Relaxed structures from a DFT study of the aqueous cleavage of the Si-N bond of SiH3-NHSiH3 (a cluster model of hydrogen-rich nitride or polysilazane) by acid hydrolysis with H3O⁺; 3 further explicit waters

They can include metastable forms and fragments. Learned potentials proposed many of the starting structures.

The reactants' complex (16 H, 1 N, 4 O and 2 Si atoms, charge +1, singlet), relaxed in B3LYP-D4 in a continuum of water:
23
pbc="F F F"
Si -2.035 0.384 -2.195
N -0.941 0.43 -0.74
Si -1.281 1.595 0.619
O -0.74 -2.063 0.432
O 1.663 0.977 -1.42
O 1.156 -1.31 2.289
O 3.045 -0.45 0.434
H -2.005 1.737 -2.783
H -1.476 -0.638 -3.099
H -3.376 0.026 -1.695
H 3.713 0.076 0.9
H -1.242 2.947 0.029
H -0.216 1.381 1.617
H -2.619 1.253 1.138
H 0.058 0.612 -1.067
H -0.099 -1.882 1.159
H -1.556 -2.346 0.873
H 2.208 0.461 -0.769
H 1.928 0.652 -2.294
H 1.473 -1.973 2.924
H 0.823 -0.578 2.834
H 2.416 -0.743 1.134
H -0.899 -0.546 -0.319

The products' complex (16 H, 1 N, 4 O and 2 Si atoms, charge +1, singlet), relaxed in B3LYP-D4 in a continuum of water:
23
pbc="F F F"
Si 1.329 -0.431 -1.913
N 1.086 1.053 -0.882
Si 1.998 -0.839 2.588
O -1.667 -0.748 1.712
O -2.623 -0.417 -0.87
O -1.475 2.054 -1.352
O 0.879 -0.057 1.651
H 0.162 -1.289 -1.639
H 1.378 0.034 -3.312
H 2.598 -1.037 -1.47
H 0.162 1.521 -1.086
H 3.321 -0.326 2.168
H 1.782 -0.554 4.029
H 1.936 -2.308 2.378
H -0.09 -0.315 1.704
H 1.825 1.758 -0.999
H -2.226 -1.088 -1.45
H -2.053 -0.632 0.812
H -1.975 1.211 -1.251
H -1.638 2.34 -2.264
H -3.582 -0.528 -0.975
H -2.194 -0.175 2.291
H 1.065 0.774 0.131

An intermediate (16 H, 1 N, 4 O and 2 Si atoms, charge +1, singlet), relaxed in B3LYP-D4 in a continuum of water:
23
pbc="F F F"
Si 3.354 -1.693 -1.576
N 2.135 -0.632 -2.362
Si 0.743 0.261 -1.116
O -0.506 1.156 -0.016
O -3.061 0.326 2.699
O -0.38 1.058 2.593
O -3.036 0.508 -0.075
H 3.969 -0.901 -0.492
H 4.366 -2.109 -2.572
H 2.615 -2.857 -1.047
H 2.592 0.127 -2.883
H 1.84 1.026 -0.495
H 0.413 -1.075 -0.578
H 0.041 0.751 -2.315
H -1.487 0.934 -0.136
H 1.611 -1.158 -3.074
H -0.359 1.126 0.987
H -3.277 -0.552 3.052
H -3.636 0.939 3.187
H 0.187 0.354 2.944
H -1.305 0.757 2.757
H -3.638 1.204 -0.383
H -3.18 0.448 0.899

An intermediate (16 H, 1 N, 4 O and 2 Si atoms, charge +1, singlet), relaxed in B3LYP-D4 in a continuum of water:
23
pbc="F F F"
Si -1.978 2.604 -0.729
N -1.453 2.424 0.949
Si 0.379 1.027 1.16
O 1.753 -1.971 -0.425
O 1.693 -0.129 1.292
O 0.756 -4.102 0.656
O 0.179 -1.105 -2.3
H -1.938 1.261 -1.355
H -3.351 3.155 -0.832
H -1.015 3.511 -1.389
H -2.165 2.013 1.56
H 0.891 1.872 0.057
H 0.416 1.615 2.515
H -0.639 0.007 0.842
H 1.342 -2.811 -0.022
H -1.186 3.315 1.379
H 1.145 -1.646 -1.175
H 2.574 0.223 1.499
H 1.765 -1.222 0.305
H -0.21 -4.059 0.749
H 0.92 -4.903 0.131
H -0.519 -0.541 -1.926
H 0.639 -0.538 -2.941
